Relaxed surfaces of BiScO4 (I41md)

Miller indices refer to the conventional cell with roughly a = 6.8 Å, c = 6.6 Å. A slab's termination, or an adsorbate's site, needn't be the most stable one. Unless it was free, the lattice is the bulk crystal's, which may come from another functional.

A (100) slab (6 Bi, 24 O and 6 Sc atoms), relaxed in r2SCAN+rVV10:
36
Lattice="6.5773 0 0 0 6.8477 0 0 0 24.4406" pbc="T T F"
O 1.619 0 7.421
O 4.966 0 7.568
Sc 3.213 0 8.606
O 3.264 2.132 8.625
O 3.264 4.716 8.625
Bi 0.057 0 8.689
O 0.007 2.176 8.651
O 0.007 4.672 8.651
Bi 1.674 3.424 8.861
Sc 4.884 3.424 8.902
O 1.582 0 10.12
O 4.925 0 10.148
O 1.638 3.424 10.911
O 4.895 3.424 10.86
Sc 1.547 0 12.22
Bi 4.983 0 12.22
O 3.254 1.353 12.22
O 6.557 1.379 12.22
Bi 3.313 3.424 12.22
Sc 6.518 3.424 12.22
O 3.254 5.495 12.22
O 6.557 5.469 12.22
O 1.638 3.424 13.53
O 4.895 3.424 13.581
O 1.582 0 14.32
O 4.925 0 14.292
Sc 4.884 3.424 15.539
Bi 1.674 3.424 15.58
Bi 0.057 0 15.752
Sc 3.213 0 15.835
O 3.264 2.132 15.815
O 0.007 2.176 15.79
O 0.007 4.672 15.79
O 3.264 4.716 15.815
O 4.966 0 16.873
O 1.619 0 17.019

A (310) slab (20 Bi, 80 O and 20 Sc atoms), relaxed in r2SCAN+rVV10 with the first 40 atoms held:
120
Lattice="11.3156 0 0 3.8231 12.5868 0 0 0 25.7271" pbc="T T F"
O 5.04 0.226 10.893
O 6.951 6.519 10.893
O 11.14 0.092 11.124
O 12.127 3.185 11.109
O 13.052 6.385 11.124
O 14.038 9.478 11.109
Sc 9.265 0.7 11.781
Bi 10.187 3.734 11.781
Sc 11.177 6.994 11.781
Bi 12.098 10.027 11.781
O 7.369 1.237 12.438
O 9.28 7.531 12.438
O 8.269 4.357 12.453
O 10.18 10.65 12.453
O 2.155 1.058 12.714
O 3.109 4.25 12.669
O 4.067 7.351 12.714
O 5.02 10.543 12.669
Sc 5.679 0.071 12.864
Bi 6.601 3.104 12.864
Sc 7.591 6.364 12.864
Bi 8.512 9.398 12.864
O 11.069 5.225 13.013
O 12.98 11.518 13.013
O 10.14 2.114 13.058
O 12.051 8.407 13.058
O 4.924 1.98 13.289
O 5.911 5.073 13.274
O 6.836 8.273 13.289
O 7.822 11.366 13.274
Sc 3.049 2.588 13.946
Bi 3.971 5.622 13.946
Sc 4.961 8.882 13.946
Bi 5.882 11.915 13.946
O 1.153 3.125 14.603
O 2.053 6.245 14.618
O 3.064 9.419 14.603
O 3.965 12.538 14.618
O 8.209 6.138 14.834
O 10.12 12.431 14.834
O 4.805 3.606 6.979
Bi 0.033 0.032 7.494
O 9.381 0.669 7.847
O 10.248 3.778 7.817
O 11.048 6.893 7.796
O 12.044 9.986 7.758
O 5.175 3.672 8.165
O 4.327 0.46 8.31
O 5.973 6.794 8.43
Bi 11.258 11.98 8.408
Bi 9.685 5.6 8.5
Sc 10.526 8.756 8.54
O 6.856 9.918 8.49
Sc 8.847 2.548 8.567
O 0.82 1.461 8.719
O 6.951 1.637 8.709
O 7.93 4.508 8.788
O 2.855 7.821 8.79
O 9.69 10.583 8.832
O 3.673 10.976 8.775
O 8.838 7.568 8.885
Sc 13.556 9.627 8.939
Bi 6.927 8.191 9.53
Sc 7.897 11.351 9.469
Bi 5.041 1.802 9.636
Sc 6.158 5.212 9.618
O 3.122 2.55 10.225
O 4.134 5.448 10.228
O 12.264 11.608 10.328
O 6.107 11.978 10.307
O 11.445 8.639 10.355
O 9.349 2.346 10.485
O 10.337 5.44 10.502
O 5.095 8.755 10.498
Bi 1.476 1.239 10.648
Bi 3.523 7.383 10.636
Sc 4.537 10.775 10.71
O 5.948 3.342 10.815
Sc 2.454 4.462 10.844
O 7.896 9.625 10.898
O 7.289 2.986 14.808
Sc 12.709 8.23 14.894
O 9.208 9.214 14.898
Sc 10.638 2.044 15.028
Bi 11.726 4.996 15.1
Bi 13.518 11.263 15.084
O 3.845 4.027 15.222
O 4.792 7.12 15.224
O 9.044 0.659 15.323
O 10.02 3.914 15.424
O 5.682 10.372 15.369
O 2.775 0.653 15.46
O 11.107 7.018 15.502
O 11.917 10.02 15.574
Bi 9.069 7.422 16.101
Sc 10.084 10.86 16.072
Bi 7.178 1.324 16.184
Sc 8.178 4.452 16.29
O 5.275 2.086 16.681
Sc 4.541 12.436 16.779
O 6.236 4.977 16.904
O 7.225 8.035 16.893
O 14.317 11.274 16.928
O 11.492 1.741 16.958
O 12.487 4.778 16.998
Sc 4.356 3.871 17.143
O 8.291 10.797 17.066
Bi 5.411 6.842 17.228
Sc 6.421 9.957 17.224
O 8.21 2.677 17.259
Bi 3.975 0.417 17.368
O 9.14 5.88 17.395
O 10.527 12.345 17.409
O 10.016 9.116 17.586
O 2.952 2.535 17.927
O 3.916 5.679 17.927
O 4.995 8.669 17.938
O 5.931 11.797 17.973
Bi 0.972 3.171 18.249
O 10.148 8.869 18.791

A (110) slab (6 Bi, 24 O and 6 Sc atoms), relaxed in r2SCAN+rVV10:
36
Lattice="5.8533 0 0 -2.1578 5.441 0 0 0 28.9093" pbc="T T F"
O 4.399 0.926 7.414
O 0.515 3.621 7.373
Sc -0.935 2.663 8.393
Bi 0.82 5.339 8.395
O -0.998 4.726 9.219
O 2.996 1.937 9.266
O 0.127 1.949 9.907
O 1.994 4.612 9.954
Sc 0.071 0.045 10.818
Bi 1.866 2.669 10.835
O 3.586 3.559 11.741
O 1.759 0.823 11.762
O 4.689 0.846 12.294
O 0.654 3.539 12.336
Sc 3.002 0.052 13.244
Bi 4.786 2.672 13.245
O 3.112 1.92 14.188
O -0.877 4.576 14.166
O 0.201 1.856 14.743
O 2.033 4.64 14.721
Sc 1.923 2.772 15.665
Bi 3.707 5.393 15.665
O 1.733 0.819 16.574
O 3.61 3.566 16.615
O 0.68 3.544 17.148
O 4.665 0.838 17.169
Sc -1.008 2.766 18.091
Bi 0.787 5.389 18.074
O 3.073 1.892 18.956
O -0.951 4.67 19.002
O 1.917 4.658 19.643
O 0.081 2.005 19.69
Bi 1.899 2.619 20.514
Sc -2.014 5.383 20.516
O 1.594 0.901 21.537
O 3.32 3.647 21.496

A (100) slab (10 Bi, 40 O and 10 Sc atoms), relaxed in r2SCAN+rVV10 with the first 16 atoms held:
60
Lattice="6.5773 0 0 0 6.8477 0 0 0 31.2883" pbc="T T F"
O 1.65 3.424 13.519
O 4.896 3.424 13.567
O 1.608 0 14.298
O 4.939 0 14.345
Bi 0.044 0 15.644
Sc 3.214 0 15.644
O 0.006 2.125 15.644
O 3.252 2.077 15.644
Bi 1.689 3.424 15.644
Sc 4.859 3.424 15.644
O 0.006 4.723 15.644
O 3.252 4.77 15.644
O 4.939 0 16.943
O 1.608 0 16.991
O 4.896 3.424 17.722
O 1.65 3.424 17.769
O 1.631 0 7.395
O 4.975 0 7.528
Sc 3.23 0 8.573
O 3.273 2.13 8.635
O 3.273 4.717 8.635
Bi 0.064 0 8.652
O 0.021 2.175 8.658
O 0.021 4.673 8.658
Bi 1.687 3.424 8.89
Sc 4.894 3.424 8.923
O 1.587 0 10.098
O 4.941 0 10.11
O 1.653 3.424 10.938
O 4.894 3.424 10.873
Sc 1.563 0 12.164
Bi 4.983 0 12.181
O 3.28 1.323 12.229
O 6.55 1.362 12.233
O 3.28 5.524 12.229
O 6.55 5.485 12.233
Bi 3.327 3.424 12.263
Sc 6.514 3.424 12.283
Bi 3.327 3.424 19.025
Sc 6.514 3.424 19.005
Sc 1.563 0 19.124
Bi 4.983 0 19.107
O 3.28 1.323 19.059
O 6.55 1.362 19.055
O 3.28 5.524 19.059
O 6.55 5.485 19.055
O 1.653 3.424 20.35
O 4.894 3.424 20.415
O 1.587 0 21.19
O 4.941 0 21.178
Bi 1.687 3.424 22.398
Sc 4.894 3.424 22.365
Bi 0.064 0 22.636
O 0.021 2.175 22.63
O 0.021 4.673 22.63
Sc 3.23 0 22.715
O 3.273 2.13 22.654
O 3.273 4.717 22.654
O 4.975 0 23.76
O 1.631 0 23.893
